Relaxed structures: amorphous Zn65In25Ga10 oxide

A learned potential made each cell by melting and quenching, and DFT then relaxed it at 0 K.

A cell of the glass, with its volume free (Ga5In11O54Zn30), relaxed in r2SCAN+rVV10:
100
Lattice="10.8055 0 0 0 10.8055 0 0 0 10.8055" pbc="T T T"
Zn 2.493 6.64 0.029
O 3.973 0.743 0.138
O 6.831 1.84 0.067
O 2.184 8.595 0.123
In 0.119 8.88 0.589
In 3.505 2.673 0.713
O 5.371 4.107 0.661
O 9.435 1.167 1.008
O 7.001 6.601 0.999
Zn 8.745 7.233 1.045
Zn 0.616 0.913 1.067
Zn 3.425 9.977 1.1
O 10.637 6.706 1.269
Zn 7.939 10.55 1.265
O 4.885 8.726 1.539
O 2.994 5.848 1.773
O 9.04 9.044 1.833
O 1.892 2.041 1.851
O 10.413 4.005 1.851
Zn 6.165 2.122 1.967
Zn 6.564 5.023 1.969
O 0.742 10.021 2.262
Zn 4.018 7.263 2.403
Zn 9.412 2.532 2.489
O 6.654 0.331 2.623
O 4.396 2.763 2.716
O 7.589 3.33 2.81
Zn 0.079 5.654 2.788
O 3.487 10.435 3.044
Zn 3.872 4.635 3.072
Zn 5.36 9.723 3.38
Zn 9.932 9.805 3.356
Zn 1.988 9.41 3.609
In 2.939 1.591 3.677
O 5.729 5.134 3.719
O 9.651 1.053 3.889
O 4.659 7.919 4.072
Zn 7.751 0.518 4.199
O 10.706 5.305 4.575
O 1.3 2.605 4.712
Zn 6.044 6.76 4.715
O 1.523 7.924 4.741
In 7.044 3.703 4.801
O 2.885 5.083 4.75
O 7.927 6.799 5.038
O 6.584 9.879 5.072
Ga 0.155 1.26 5.224
O 9.794 9.27 5.201
O 1.329 10.603 5.261
O 4.005 1.168 5.418
Zn 3.268 7.473 5.382
Ga 1.303 4.298 5.505
O 7.394 1.726 5.689
Ga 9.47 5.77 5.851
In 8.027 8.615 6.047
Ga 0.629 8.958 6.015
Zn 5.715 0.634 6.052
O 5.476 3.534 6.094
Ga 4.107 4.677 6.136
O 4.736 6.41 6.405
Zn 3.011 10.696 6.357
O 8.279 4.432 6.475
O 3.382 8.876 6.851
O 10.383 1.509 6.952
O 2.749 3.809 7.049
O 0.203 4.712 6.995
Zn 8.541 0.873 7.095
O 9.284 6.962 7.312
Zn 6.509 2.879 7.644
O 7.963 9.975 7.584
Zn 9.746 3.366 7.691
O 0.812 8.74 7.82
O 2.361 0.718 8.049
O 5.34 1.314 7.955
Zn 3.58 2.245 7.994
In 4.749 7.802 7.969
In 7.742 5.777 8.279
O 8.25 2.272 8.467
Zn 1.606 4.29 8.57
Zn 10.766 7.191 8.624
Zn 0.605 1.27 8.721
O 6.157 4.485 8.697
O 6.748 7.575 8.657
Zn 8.262 9.004 9.148
In 2.347 9.676 9.07
O 0.141 3.072 9.394
O 4.51 9.384 9.357
O 3.214 3.479 9.629
O 1.095 5.891 9.622
In 5.649 0.361 9.781
Zn 4.583 4.863 9.785
O 4.208 6.719 9.765
O 8.6 4.818 9.942
O 9.575 7.984 10.021
O 0.628 10.707 10.139
Zn 8.782 1.783 10.191
Zn 6.999 3.741 10.369
O 7.065 9.772 10.508
In 5.828 7.961 10.699
In 10.501 4.747 10.775

A cell of the glass, with its volume free (Ga4In12O54Zn30), relaxed in r2SCAN+rVV10:
100
Lattice="10.6919 0 0 0 10.6919 0 0 0 10.6919" pbc="T T T"
O 10.181 0.994 0.066
O 10.254 8.843 0.61
O 5.568 5.773 0.726
In 3.562 1.781 0.86
Zn 8.567 2.012 0.88
In 3.314 5.362 0.968
O 7.825 0.126 1.125
Zn 5.948 10.57 1.111
In 0.88 10.492 1.214
O 8.513 6.294 1.372
Zn 4.044 8.505 1.408
Ga 0.575 3.367 1.543
O 6.768 3.112 1.721
Zn 6.653 6.988 1.831
O 1.814 2.031 2.088
O 9.543 3.203 2.138
Zn 9.634 7.814 2.135
O 5.911 8.796 2.145
O 2.52 9.46 2.112
O 4.633 0.828 2.405
O 1.63 4.69 2.429
O 3.752 6.824 2.373
In 7.932 4.413 2.879
Zn 8.704 10.598 2.878
O 10.535 10.486 2.971
Zn 5.924 2.106 3.206
O 6.569 6.012 3.514
O 0.264 7.342 3.491
Zn 4.704 5.526 3.641
In 2.29 7.712 3.572
Zn 3.236 10.663 3.58
O 8.426 8.502 3.667
O 4.448 3.566 3.772
Ga 6.674 9.151 3.836
O 7.088 0.289 3.89
In 2.416 3.227 3.959
Zn 0.298 5.488 3.961
Zn 0.464 0.611 4.533
O 9.091 5.17 4.462
O 7.069 3.104 4.601
O 2.28 1.267 4.733
O 3.242 6.137 4.828
O 2.931 9.198 4.836
O 0.904 4.048 5.134
Zn 9.879 8.208 5.13
Zn 7.569 6.302 5.196
O 9.658 1.603 5.298
O 5.695 8.711 5.339
Zn 9.506 3.502 5.387
Zn 7.628 1.386 5.467
In 5.342 3.364 5.864
Zn 4.71 7.068 5.926
O 0.109 9.829 5.906
O 5.957 5.51 6.127
O 5.653 1.207 6.168
O 0.607 7.082 6.263
Zn 2.204 5.91 6.441
Ga 5.187 10.124 6.446
O 8.442 7.428 6.519
Zn 2.745 1.449 6.638
O 3.374 3.257 6.568
In 1.873 8.906 6.651
Zn 0.925 3.559 7.075
In 9.909 0.5 7.236
O 3.371 7.518 7.187
O 3.506 10.48 7.243
O 9.7 4.23 7.282
Zn 9.847 6.206 7.252
O 8.151 1.611 7.444
O 0.953 1.681 7.684
Zn 7.763 8.638 7.93
Zn 6.327 5.289 7.961
O 6.237 9.873 7.964
O 1.927 4.885 8.076
O 5.646 3.296 8.19
Zn 3.73 4.099 8.431
In 6.366 1.262 8.533
Zn 8.569 3.334 8.525
O 9.367 9.656 8.583
O 1.746 8.979 8.769
O 4.681 5.818 8.864
Zn 3.072 7.155 9.04
O 10.082 6.567 9.224
O 7.646 5.02 9.346
In 3.502 10.112 9.301
Zn 0.128 8.376 9.486
Zn 0.794 1.837 9.611
Zn 0.841 5.314 9.655
O 7.44 7.858 9.752
O 7.586 2.404 9.926
Zn 5.673 7.148 9.906
O 5.033 0.713 10.214
Ga 8.518 6.428 10.205
O 4.292 8.456 10.221
O 2.226 0.661 10.397
O 0.634 3.591 10.417
Zn 8.918 10.117 10.41
In 6.141 3.903 10.543
O 2.074 6.503 10.533
O 3.956 3.601 10.649

A cell of the glass, with its volume free (Ga5In11O53Zn29), relaxed in r2SCAN+rVV10:
98
Lattice="10.6224 0 0 0 10.6224 0 0 0 10.6224" pbc="T T T"
In 1.897 8.482 0.053
In 3.902 0.409 0.151
Zn 9.512 7.513 0.249
Ga 0.575 5.306 0.338
O 7.445 3.586 0.435
O 9.322 5.435 0.38
O 10.519 9.385 0.408
Zn 1.871 2.714 0.586
O 3.65 7.344 0.785
In 7.176 9.998 0.944
In 5.454 3.206 1.072
O 0.74 7.008 1.1
O 2.57 9.89 1.427
O 8.104 8.157 1.479
O 3.58 2.115 1.586
O 1.529 4.362 1.614
O 5.287 10.292 1.652
Zn 8.604 4.151 1.894
In 6.592 6.707 2.07
Zn 9.748 9.473 2.188
O 5.016 5.067 2.387
Zn 3.085 5.379 2.537
In 4.024 8.674 2.501
O 8.277 10.564 2.734
O 6.37 2.461 2.822
Zn 1.743 10.582 3.03
Zn 0.947 7.269 3.052
O 9.484 3.108 3.185
O 7.579 5.3 3.196
Zn 5.239 0.87 3.253
Zn 3.076 2.513 3.385
Zn 0.541 3.972 3.409
O 5.795 8.075 3.428
O 2.869 7.161 3.503
O 0.461 9.131 3.504
O 1.334 1.705 3.603
O 3.644 10.345 3.874
In 8.19 1.703 4.007
O 0.01 5.908 3.987
O 2.381 4.249 4.093
Zn 7.342 9.394 4.081
In 5.921 4.18 4.151
Zn 8.761 6.147 4.425
O 6.481 0.388 4.69
O 4.43 2.669 4.832
O 7.918 7.849 5.036
Zn 3.357 6.79 5.329
Zn 10.535 9.533 5.327
O 9.607 0.705 5.414
Zn 0.761 1.531 5.4
O 7.239 3.108 5.479
O 5.143 5.718 5.547
Zn 5.955 7.609 5.455
Ga 3.497 10.045 5.664
Zn 0.34 6.15 5.945
In 2.96 3.784 6.047
O 1.681 10.323 6.046
O 4.165 8.404 6.221
In 5.766 1.696 6.253
O 9.158 5.504 6.311
O 2.142 5.755 6.461
O 10.308 8.036 6.494
O 1.492 2.506 6.939
Zn 8.396 7.204 6.939
O 4.114 0.588 6.98
Zn 8.255 3.925 6.957
Zn 9.101 0.954 7.304
O 7.215 0.772 7.374
O 4.537 3.791 7.392
O 6.461 7.297 7.422
Ga 5.494 5.53 7.457
In 2.125 0.559 7.974
O 9.275 2.754 8.143
O 6.968 4.706 8.212
Ga 10.46 8.642 8.236
Zn 4.472 8.644 8.251
O 10.596 10.518 8.301
Zn 2.217 6.124 8.356
O 4.17 6.558 8.549
Zn 0.509 3.154 8.614
O 1.196 7.651 8.924
O 8.912 7.84 8.963
Zn 6.551 0.568 9.067
Zn 4.124 3.007 9.055
Zn 6.99 7.929 9.223
O 3.081 9.7 9.247
O 1.263 4.769 9.344
O 2.61 1.842 9.565
O 5.879 9.411 9.64
Zn 7.717 5.138 9.87
O 5.362 1.749 10.027
Zn 8.645 2.514 10.025
Zn 10.228 0.44 10.235
O 8.206 0.59 10.263
O 4.221 4.371 10.442
Ga 4.547 6.147 10.352
O 0.031 2.299 10.485
O 6.385 6.509 10.586

A cell of the glass, with its volume free (Ga4In12O54Zn30), relaxed in r2SCAN+rVV10:
100
Lattice="10.7403 0 0 0 10.7403 0 0 0 10.7403" pbc="T T T"
O 4.45 2.605 0.092
In 10.031 4.686 0.174
In 2.764 3.721 0.259
O 2.857 8.808 0.251
Zn 6.936 6.155 0.396
Zn 4.78 8.672 0.489
O 1.378 0.38 0.6
Zn 6.112 3.614 0.582
Ga 9.026 7.83 0.649
Zn 5.146 0.978 0.92
O 6.912 1.892 0.967
O 0.013 8.401 1.007
O 9.494 0.754 1.317
Zn 0.388 1.905 1.399
O 3.108 5.231 1.547
O 9.402 3.398 1.77
O 6.222 5.027 1.826
Zn 2.55 10.138 1.772
O 8.046 6.986 1.929
O 10.62 5.759 2.17
Ga 8.229 1.936 2.296
O 5.224 8.607 2.409
O 4.163 0.55 2.544
O 1.702 2.869 2.73
Zn 1.58 4.946 2.669
Zn 4.519 4.979 2.793
Zn 9.474 10.29 2.949
In 0.517 7.771 2.986
O 7.642 0.321 3.227
In 9.154 4.788 3.347
O 2.077 9.179 3.312
In 6.631 7.233 3.371
Zn 3.462 2.111 3.455
Zn 3.597 7.885 3.767
In 5.693 10.283 3.835
O 7.931 3.022 3.854
O 1.964 6.517 3.861
O 9.652 8.659 3.886
O 10.137 1.186 4.01
O 4.698 3.422 4.094
O 4.837 6.357 4.154
Ga 0.75 2.34 4.295
Zn 6.519 4.086 4.561
O 7.7 5.729 4.558
O 0.049 4.05 4.759
O 6.86 8.682 4.867
Zn 2.4 10.226 4.983
In 8.225 1.283 5.114
O 2.25 1.515 5.126
O 4.159 9.335 5.123
Zn 1.465 5.447 5.343
O 6.14 0.905 5.426
Zn 8.696 8.765 5.575
Zn 5.087 2.386 5.926
Zn 4.586 5.447 5.896
O 1.227 9.342 6.168
O 2.935 4.638 6.319
Zn 5.527 8.686 6.362
O 9.074 10.478 6.412
O 6.032 4.019 6.548
Zn 7.482 6.292 6.47
Zn 10.024 3.813 6.582
O 8.675 2.398 6.828
O 0.653 6.38 6.863
O 5.613 6.788 6.996
Zn 2.331 1.977 7.095
Zn 1.862 7.986 7.243
O 8.847 5.166 7.366
O 8.356 7.872 7.369
O 0.875 3.257 7.611
In 0.078 10.253 7.606
O 4.257 1.768 7.659
Zn 8.06 0.572 7.813
O 6.248 9.801 7.814
In 1.86 5.122 8.117
In 7.583 3.67 8.152
O 1.664 0.672 8.408
In 9.88 6.799 8.359
Ga 5.325 0.456 8.541
O 2.933 7.129 8.514
O 6.777 1.629 8.861
Zn 4.823 3.179 8.887
In 4.809 6.283 8.873
O 0.325 8.569 8.862
Zn 7.3 8.611 8.97
O 9.687 0.587 9.131
Zn 0.083 2.227 9.078
O 3.515 4.574 9.225
O 6.2 4.6 9.503
O 9.04 3.249 9.666
O 0.676 5.871 9.757
Zn 2.586 10.539 9.867
O 5.922 7.526 10.117
O 4.616 10.58 10.138
O 8.777 6.324 10.225
Zn 1.552 7.629 10.219
Zn 8.315 1.499 10.354
O 8.391 9.244 10.42
O 0.854 3.164 10.668
Zn 10.35 10.139 10.691

A cell of the glass, with its volume free (Ga5In11O54Zn30), relaxed in r2SCAN+rVV10:
100
Lattice="10.7364 0 0 0 10.7364 0 0 0 10.7364" pbc="T T T"
Ga 2.041 5.859 0.02
Zn 10.619 10.62 0.112
O 3.168 4.357 0.31
In 7.978 4.637 0.396
O 10.134 4.307 0.713
O 6.867 0.533 0.859
Zn 4.386 8.381 0.969
O 7.04 8.586 1.019
Zn 2.802 2.588 1.224
O 9.844 9.134 1.199
O 6.023 5.346 1.375
O 1.07 6.608 1.363
O 10.345 1.2 1.522
O 4.708 2.25 1.46
Zn 1.045 8.509 1.463
O 8.576 6.379 1.598
Zn 8.458 1.385 1.665
O 4.007 10.306 1.727
O 7.773 3.169 1.873
Zn 0 3.08 2.038
Zn 10.297 5.864 2.341
Zn 5.471 3.807 2.377
In 6.705 6.978 2.532
Zn 8.364 9.406 2.45
In 5.73 0.707 2.705
O 4.623 7.584 2.701
O 1.751 2.407 2.832
Zn 0.728 0.575 3.039
O 1.446 9.507 3.059
O 7.964 0.397 3.318
O 10.214 4.221 3.572
In 3.488 9.379 3.583
O 6.167 2.557 3.863
In 8.147 3.663 3.93
O 4.189 4.379 3.947
O 7.645 8.32 3.902
Zn 2.346 3.698 4.053
Zn 3.921 6.31 4.054
O 10.452 6.937 4.14
O 7.378 5.586 4.175
O 5.289 10.223 4.293
O 10.572 0.245 4.69
O 2.588 7.576 4.692
Zn 0.763 8.462 4.708
Zn 8.726 6.978 4.897
Ga 8.809 0.648 4.977
Zn 0.236 5.32 5.107
Ga 5.144 3.201 5.233
O 8.681 2.417 5.485
O 5.07 7.252 5.488
In 6.469 9.05 5.564
O 2.897 10.028 5.635
O 1.987 4.698 5.673
Zn 6.418 5.954 5.862
O 4 2.014 6.036
Zn 1.133 0.095 6.147
Ga 3.552 8.271 6.179
O 8.03 10.329 6.29
O 6.148 4.163 6.413
O 7.775 7.454 6.601
O 0.266 8.979 6.607
Zn 2.452 3.018 6.671
O 9.895 5.111 6.682
O 0.856 2.035 6.819
Zn 9.9 3.171 6.788
O 4.97 9.227 7.207
In 4.054 0.356 7.334
Zn 2.337 5.606 7.536
In 9.139 9.118 7.611
O 2.753 7.501 7.709
O 3.524 4.115 7.954
O 2.125 10.677 8.098
Zn 5.492 4.347 8.175
Zn 10.099 5.936 8.364
Zn 7.21 6.88 8.409
In 1.313 8.829 8.586
Zn 0.74 1.285 8.651
O 9.627 2.751 8.7
Zn 8.484 1.287 8.756
O 5.469 6.25 8.782
Zn 4.438 7.891 8.834
O 6.794 0.601 8.998
O 10.316 7.787 9.026
O 9.99 10.696 8.974
O 1.148 5.29 9.159
O 7.722 8.689 9.163
O 4.045 1.365 9.343
Zn 3.003 3.082 9.44
O 8.477 5.9 9.52
O 6.324 3.81 9.849
Zn 0.141 3.646 9.859
O 4.843 9.372 10.047
O 1.496 2.203 10.289
Ga 6.658 9.81 10.26
In 5.804 1.911 10.356
O 3.477 7.035 10.518
Zn 4.858 5.5 10.596
O 1.623 9.598 10.607
Zn 3.297 10.644 10.56
In 8.904 7.702 10.716

A cell of the glass, with its volume free (Ga4In12O54Zn30), relaxed in r2SCAN+rVV10:
100
Lattice="10.9004 0 0 0 10.9004 0 0 0 10.9004" pbc="T T T"
O 2.575 1.299 0.031
O 8.472 2.978 0.206
O 5.931 1.988 0.328
Zn 4.008 2.457 0.685
Zn 9.864 4.344 0.7
O 9.471 6.144 0.695
Zn 5.093 6.802 0.674
O 6.448 5.531 0.908
O 10.863 10.242 0.909
O 3.138 6.082 1.044
O 7.48 0.068 1.187
In 2.598 8.22 1.533
O 7.942 8.257 1.486
In 1.42 0.71 1.583
Ga 7.473 1.93 1.599
Zn 9.139 9.846 1.568
O 0.534 3.873 1.66
O 4.757 8.286 1.898
Zn 8.801 6.703 2.428
O 3.35 2.813 2.544
In 2.332 4.876 2.524
Zn 6.003 4.926 2.625
In 6.595 9.485 2.641
O 2.384 10.041 2.611
O 6.379 2.993 2.82
O 8.783 2.113 3.013
Zn 10.511 3.089 3.165
O 2.266 7.029 3.211
O 5.238 0.111 3.38
O 0.634 1.416 3.352
O 7.678 5.492 3.5
Zn 4.912 2.051 3.638
O 8.686 9.999 3.586
In 4.508 7.282 3.771
O 4.517 5.241 3.861
Ga 3.607 10.43 3.95
Zn 2.144 2.528 4.13
O 6.379 8.066 4.19
O 1.486 4.32 4.337
O 9.649 7.085 4.251
In 7.754 3.558 4.387
Zn 8.623 0.726 4.501
Zn 1.728 7.991 4.697
Zn 0.747 0.211 4.853
O 3.61 8.826 4.899
Zn 9.662 8.939 4.893
O 2.685 0.79 5.007
O 9.803 3.843 4.966
In 10.836 5.616 5.255
In 7.589 6.782 5.31
O 0.631 9.321 5.427
O 4.832 2.56 5.546
Zn 4.967 4.51 5.643
O 7.816 1.922 5.797
O 6.928 4.806 5.94
O 10.23 0.699 6.141
O 1.348 6.755 6.175
Zn 9.86 2.545 6.388
Zn 3.174 1.966 6.508
Zn 4.768 8.84 6.463
O 8.786 9.041 6.669
O 5.894 10.321 6.809
O 9.223 6.184 6.903
O 6.224 7.5 6.887
O 1.377 2.647 7.015
In 6.195 1.428 7.155
Zn 1.449 8.834 7.204
O 4.29 5.141 7.348
Zn 2.661 6.201 7.435
O 3.281 8.166 7.646
Zn 9.088 10.735 7.597
In 8.033 4.571 7.716
Zn 0.779 1.007 7.758
Ga 9.373 7.747 7.937
Zn 6.968 9.155 7.883
O 4.194 1.677 8.101
O 9.701 3.337 8.21
Zn 0.674 3.938 8.285
Zn 5.65 6.343 8.288
O 6.534 3.2 8.364
Zn 4.453 3.546 8.433
O 1.908 10.497 8.357
O 0.105 8.274 8.516
O 7.582 0.604 8.728
O 1.682 5.326 8.885
O 10.287 0.534 9.053
O 8.128 8.306 9.203
O 7.221 5.641 9.294
Zn 3.399 0.475 9.383
Ga 3.757 8.619 9.395
Zn 8.922 1.872 9.531
O 4.85 10.063 9.749
O 4.518 6.97 9.751
In 0.49 9.769 9.873
Zn 3.011 5.421 10.181
Zn 6.403 0.203 10.339
O 4.295 3.958 10.313
In 6.495 3.936 10.436
O 2.276 8.782 10.526
Zn 7.997 7.015 10.683
